Relaxed point defects in Ca5Pt2Sn (I4/mcm)

Each is one defect in a periodic cell, named by the atoms that it adds and removes. Nearby atoms may have rearranged, and its site needn't be the most stable one. Unless it was free, the lattice is the bulk crystal's, which may come from another functional.

One interstitial H atom (Ca10HPt4Sn2), relaxed in r2SCAN with the lattice free:
17
Lattice="-7.8495 0 -0.0001 0 -7.8495 0.0001 11.7742 11.7744 7.0768" pbc="T T T"
Pt -2.879 -6.908 0.009
Pt -4.873 -1.052 0.009
Pt -6.804 -4.977 0.097
Ca -3.876 -3.98 0.053
Pt -0.948 -2.983 0.097
Ca 0.049 -0.055 0.053
Ca 1.384 -2.645 1.937
Ca -1.287 2.534 1.937
Ca -2.624 -1.308 2.03
Ca 2.721 1.197 2.03
Sn 0.049 -0.055 3.591
H 3.973 -0.055 3.591
Sn 3.973 3.87 3.591
Ca 5.226 1.197 5.153
Ca 1.384 2.534 5.246
Ca 6.563 5.205 5.246
Ca 2.721 6.542 5.153
